Relaxed structures from a DFT study of these cases:
- the sublimation Al2(C12H26N2O2)2(Me)2(s) → Al2(C12H26N2O2)2(Me)2(g) (C12H26N2O2 has SMILES CN(C)CCN(CC(C)(C)[O-])CC(C)(C)[O-]); molecular crystal, 2 formula units per primitive cell
- the sublimation 1/2 Al2(C12H26N2O2)2(Me)2(s) → AlC13H29N2O2(g) (C12H26N2O2 has SMILES CN(C)CCN(CC(C)(C)[O-])CC(C)(C)[O-]); molecular crystal, 2 formula units per primitive cell
- solid Al2(C12H26N2O2)2(Me)2 (C12H26N2O2 has SMILES CN(C)CCN(CC(C)(C)[O-])CC(C)(C)[O-]); molecular crystal, 2 formula units per primitive cell
- gaseous Al2(C12H26N2O2)2(Me)2 (C12H26N2O2 has SMILES CN(C)CCN(CC(C)(C)[O-])CC(C)(C)[O-]); 2 formula units per primitive cell
- gaseous AlC13H29N2O2, the monomer of Al2(C12H26N2O2)2(Me)2 (C12H26N2O2 has SMILES CN(C)CCN(CC(C)(C)[O-])CC(C)(C)[O-]); 2 formula units per primitive cell

They can include metastable forms, forms that only their symmetry keeps from distorting, and reference structures, such as a clean host or a free molecule. Many lattices were held, and may come from another functional.

The crystal (AlC13H29N2O2), relaxed in rev-vdW-DF2 with the lattice free:
{"group": "P2_1/c", "cell": {"a": 8.323, "b": 14.899, "c": 12.89, "beta": 103.51}, "sites": [["Al", "4e", 0.4988, 0.0855, 0.5576], ["C", "4e", 0.0249, 0.1171, 0.8579], ["C", "4e", 0.0986, 0.748, 0.8889], ["C", "4e", 0.1673, 0.0817, 0.3342], ["C", "4e", 0.1779, 0.5106, 0.4373], ["C", "4e", 0.1796, 0.6434, 0.0442], ["C", "4e", 0.2417, 0.694, 0.9571], ["C", "4e", 0.3158, 0.1316, 0.9424], ["C", "4e", 0.3203, 0.2277, 0.9857], ["C", "4e", 0.324, 0.1012, 0.6375], ["C", "4e", 0.35, 0.0896, 0.3323], ["C", "4e", 0.3757, 0.0525, 0.2267], ["C", "4e", 0.3835, 0.7395, 0.5026], ["C", "4e", 0.4156, 0.187, 0.3475], ["H", "4e", 0.0048, 0.2028, 0.6452], ["H", "4e", 0.0097, 0.1904, 0.8607], ["H", "4e", 0.0456, 0.0995, 0.7782], ["H", "4e", 0.0531, 0.7003, 0.4363], ["H", "4e", 0.0605, 0.5438, 0.4397], ["H", "4e", 0.0773, 0.5989, 0.0056], ["H", "4e", 0.0893, 0.121, 0.2689], ["H", "4e", 0.0917, 0.5858, 0.6349], ["H", "4e", 0.1305, 0.0106, 0.3255], ["H", "4e", 0.1346, 0.6898, 0.0979], ["H", "4e", 0.1393, 0.719, 0.3228], ["H", "4e", 0.1456, 0.1054, 0.4105], ["H", "4e", 0.2009, 0.1151, 0.5859], ["H", "4e", 0.2018, 0.2384, 0.4534], ["H", "4e", 0.2117, 0.5312, 0.3618], ["H", "4e", 0.2748, 0.5349, 0.505], ["H", "4e", 0.2765, 0.6006, 0.0923], ["H", "4e", 0.2942, 0.0875, 0.159], ["H", "4e", 0.3096, 0.0412, 0.6847], ["H", "4e", 0.3252, 0.2329, 0.2978], ["H", "4e", 0.3366, 0.2256, 0.073], ["H", "4e", 0.3379, 0.1309, 0.8605], ["H", "4e", 0.3439, 0.5194, 0.7203], ["H", "4e", 0.3525, 0.1579, 0.694], ["H", "4e", 0.3555, 0.6969, 0.5667], ["H", "4e", 0.3935, 0.6953, 0.4357], ["H", "4e", 0.4167, 0.0923, 0.993], ["H", "4e", 0.4698, 0.6913, 0.181], ["H", "4e", 0.4949, 0.5602, 0.2791], ["N", "4e", 0.1602, 0.0865, 0.9447], ["N", "4e", 0.4536, 0.215, 0.4616], ["O", "4e", 0.3019, 0.632, 0.8918], ["O", "4e", 0.4468, 0.0394, 0.4203]]}

A free molecule (2 Al, 26 C, 58 H, 4 N and 4 O atoms), relaxed in rev-vdW-DF2:
94
pbc="F F F"
H -5.54 2.22 4.137
H -3.85 1.712 4.453
H -4.684 2.76 5.619
H -4.543 5.763 3.603
H -5.099 5.044 5.138
H -5.967 4.669 3.616
H 5.54 -2.22 -4.137
H 3.85 -1.712 -4.453
H 4.684 -2.76 -5.619
H 4.543 -5.763 -3.603
H 5.099 -5.044 -5.138
H 5.967 -4.669 -3.616
H -0.559 5.158 -1.117
H -1.93 4.961 -2.256
H -0.297 4.394 -2.707
H -1.061 2.132 -3.176
H -2.761 2.516 -2.777
H -1.919 1.146 -1.983
H 0.559 -5.158 1.117
H 1.93 -4.961 2.256
H 0.297 -4.394 2.707
H 1.061 -2.132 3.176
H 2.761 -2.516 2.777
H 1.919 -1.146 1.983
H -3.302 -1.121 -1.062
H -4.252 -1.471 0.411
H -2.73 -2.35 0.104
H -1.847 -1.719 2.285
H -3.319 -0.788 2.729
H -1.694 -0.034 2.811
H 3.302 1.121 1.062
H 4.252 1.471 -0.411
H 2.73 2.35 -0.104
H 1.847 1.719 -2.285
H 3.319 0.788 -2.729
H 1.694 0.034 -2.811
H -3.701 4.476 1.96
H -4.641 2.969 1.972
H 3.701 -4.476 -1.96
H 4.641 -2.969 -1.972
H -2.443 1.866 2.957
H -1.63 3.371 2.532
H 2.443 -1.866 -2.957
H 1.63 -3.371 -2.532
H -3.314 3.477 -0.468
H -1.966 4.211 0.443
H 3.314 -3.477 0.468
H 1.966 -4.211 -0.443
H -3.44 1.142 -0.48
H -4.075 1.106 1.177
H 3.44 -1.142 0.48
H 4.075 -1.106 -1.177
H 0.96 2.797 2.412
H 1.506 1.119 2.547
H -0.071 1.586 3.18
H -0.96 -2.797 -2.412
H -1.506 -1.119 -2.547
H 0.071 -1.586 -3.18
O -0.079 2.606 -0.72
O 0.079 -2.606 0.72
N -4.049 3.737 3.873
N 4.049 -3.737 -3.873
O -1.143 -0.152 0.222
O 1.143 0.152 -0.222
C -4.555 2.549 4.548
C -4.962 4.856 4.063
C 4.555 -2.549 -4.548
C 4.962 -4.856 -4.063
C -1.007 4.495 -1.873
C -1.799 2.171 -2.36
C 1.007 -4.495 1.873
C 1.799 -2.171 2.36
C -3.232 -1.375 0.005
C -2.329 -0.731 2.246
C 3.232 1.375 -0.005
C 2.329 0.731 -2.246
C -3.784 3.497 2.457
C 3.784 -3.497 -2.457
C -1.278 3.115 -1.262
C 1.278 -3.115 1.262
C -2.457 -0.307 0.777
C 2.457 0.307 -0.777
C -2.475 2.718 2.267
C 2.475 -2.718 -2.267
C -2.285 3.305 -0.096
C 2.285 -3.305 0.096
C -3.149 1.061 0.577
C 3.149 -1.061 -0.577
C 0.623 1.746 2.338
C -0.623 -1.746 -2.338
N -2.243 2.196 0.895
N 2.243 -2.196 -0.895
Al -0.131 1.369 0.543
Al 0.131 -1.369 -0.543

A free molecule (2 Al, 26 C, 58 H, 4 N and 4 O atoms), relaxed in rev-vdW-DF2:
94
pbc="F F F"
H 5.469 4.716 4.023
H 4.484 5.421 2.699
H 3.902 5.508 4.384
H 4.528 2.64 5.183
H 2.945 2.021 4.616
H 3.027 3.585 5.456
H -4.484 -5.421 -2.699
H -3.902 -5.508 -4.384
H -5.469 -4.716 -4.023
H -2.945 -2.021 -4.616
H -3.027 -3.585 -5.456
H -4.528 -2.64 -5.183
H 4.04 2.279 -2.587
H 3.333 3.928 -2.614
H 2.617 2.625 -3.605
H 0.404 2.92 -2.648
H 0.93 4.259 -1.587
H 0.092 2.827 -0.907
H -4.04 -2.279 2.587
H -3.333 -3.928 2.614
H -2.617 -2.625 3.605
H -0.404 -2.92 2.648
H -0.93 -4.259 1.587
H -0.092 -2.827 0.907
H -1.45 3.03 1.435
H -1.065 3.032 3.179
H -2.004 1.686 2.477
H 0.577 1.304 4.133
H 1.303 0.089 3.031
H -0.437 0.038 3.363
H 1.45 -3.03 -1.435
H 1.065 -3.032 -3.179
H 2.004 -1.686 -2.477
H 0.437 -0.038 -3.363
H -0.577 -1.304 -4.133
H -1.303 -0.089 -3.031
H 5.291 2.335 2.87
H 4.666 3.443 1.632
H -5.291 -2.335 -2.87
H -4.666 -3.443 -1.632
H 3.086 1.042 2.733
H 4.169 0.967 1.35
H -3.086 -1.042 -2.733
H -4.169 -0.967 -1.35
H 2.861 3.872 0.049
H 3.944 2.497 -0.299
H -2.861 -3.872 -0.049
H -3.944 -2.497 0.299
H 0.814 3.395 1.019
H 1.585 3.167 2.6
H -0.814 -3.395 -1.019
H -1.585 -3.167 -2.6
H 3.624 -1.229 0.214
H 2.205 -2.225 0.562
H 2.821 -1.12 1.786
H -3.624 1.229 -0.214
H -2.205 2.225 -0.562
H -2.821 1.12 -1.786
O 1.975 1.043 -1.535
O -1.975 -1.043 1.535
N 3.703 3.627 3.469
N -3.703 -3.627 -3.469
O -0.02 0.818 0.842
O 0.02 -0.818 -0.842
C 4.429 4.876 3.653
C 3.547 2.932 4.74
C -4.429 -4.876 -3.653
C -3.547 -2.932 -4.74
C 3.1 2.85 -2.643
C 0.821 3.164 -1.658
C -3.1 -2.85 2.643
C -0.821 -3.164 1.658
C -1.181 2.392 2.289
C 0.418 0.714 3.215
C 1.181 -2.392 -2.289
C -0.418 -0.714 -3.215
C 4.352 2.788 2.461
C -4.352 -2.788 -2.461
C 2.17 2.441 -1.494
C -2.17 -2.441 1.494
C 0.116 1.629 2.022
C -0.116 -1.629 -2.022
C 3.5 1.639 1.909
C -3.5 -1.639 -1.909
C 2.889 2.785 -0.161
C -2.889 -2.785 0.161
C 1.236 2.64 1.698
C -1.236 -2.64 -1.698
C 2.633 -1.22 0.704
C -2.633 1.22 -0.704
N 2.382 1.996 0.992
N -2.382 -1.996 -0.992
Al 1.464 0.186 -0.073
Al -1.464 -0.186 0.073

A free molecule (1 Al, 13 C, 29 H, 2 N and 2 O atoms), relaxed in rev-vdW-DF2:
47
pbc="F F F"
H 2.023 3.777 0.006
H 2.6 2.309 0.858
H 3.759 3.326 -0.022
H 2.717 2.309 -3.34
H 3.807 3.358 -2.397
H 2.071 3.779 -2.535
H -0.993 -2.78 -3.101
H -2.458 -1.772 -3.337
H -2.589 -3.393 -2.599
H -3.735 -2.528 -0.658
H -3.668 -0.82 -1.18
H -3.026 -1.32 0.423
H -3.112 0.144 2.448
H -2.238 1.612 2.987
H -2.225 0.135 3.993
H 0.237 0.041 4.053
H 0.374 1.541 3.087
H 1.216 0.044 2.579
H 1.046 1.177 -2.332
H 0.431 2.2 -1.015
H 1.661 0.481 0.588
H 1.831 -0.545 -0.839
H -1.403 0.222 -1.792
H -0.062 -0.913 -2.13
H -1.987 0.559 0.421
H -0.585 1.594 0.763
H 2.169 -3.208 0.262
H 1.523 -3.891 1.76
H 2.281 -2.297 1.789
O -1.052 -2.856 -0.471
O -0.996 -1.418 2.182
N 2.553 2.124 -1.251
C 2.737 2.922 -0.045
C 2.793 2.934 -2.439
C -1.962 -2.493 -2.666
C -3.128 -1.61 -0.632
C -2.209 0.51 2.959
C 0.294 0.442 3.031
C 1.242 1.484 -1.292
C -1.758 -1.912 -1.263
C -0.954 -0.003 2.248
C 1.213 0.248 -0.387
C -0.85 -0.653 -1.405
C -0.954 0.555 0.793
C 1.629 -2.954 1.189
N -0.145 -0.312 -0.127
Al -0.121 -2.149 0.838

A free molecule (1 Al, 13 C, 29 H, 2 N and 2 O atoms), relaxed in rev-vdW-DF2:
47
pbc="F F F"
H 3.8 -2.625 1.702
H 2.315 -2.257 2.639
H 2.414 -3.761 1.685
H 1.988 -2.183 -1.546
H 2.241 -3.709 -0.671
H 3.601 -2.553 -0.856
H -0.059 3.395 2.684
H -0.898 2.22 3.748
H -1.814 3.537 2.961
H -3.387 2.001 1.98
H -2.604 0.529 2.624
H -2.916 0.712 0.863
H -3.44 -1.23 -0.621
H -2.504 -2.597 -1.301
H -3.369 -1.469 -2.386
H -1.34 -0.917 -3.668
H -0.37 -2.068 -2.701
H 0.148 -0.363 -2.887
H 3.449 -0.394 0.308
H 2.275 -0.24 1.629
H 1.544 -0.093 -1.359
H 1.96 1.29 -0.348
H -0.109 0.131 2.175
H 0.847 1.551 1.661
H -1.481 -0.849 0.616
H -0.129 -1.672 -0.179
H 0.681 2.293 -3.079
H 1.017 3.516 -1.826
H -0.405 3.669 -2.866
O -1.29 2.768 0.445
O -1.987 0.716 -1.664
N 2.085 -2.017 0.561
C 2.688 -2.696 1.702
C 2.502 -2.641 -0.688
C -0.988 2.823 2.829
C -2.618 1.24 1.78
C -2.791 -1.544 -1.453
C -0.723 -1.026 -2.764
C 2.383 -0.587 0.589
C -1.264 1.947 1.604
C -1.563 -0.633 -1.536
C 1.516 0.281 -0.326
C -0.062 0.964 1.452
C -0.762 -0.773 -0.21
C 0.215 2.94 -2.317
N 0.08 0.447 0.055
Al -0.874 1.928 -1.039
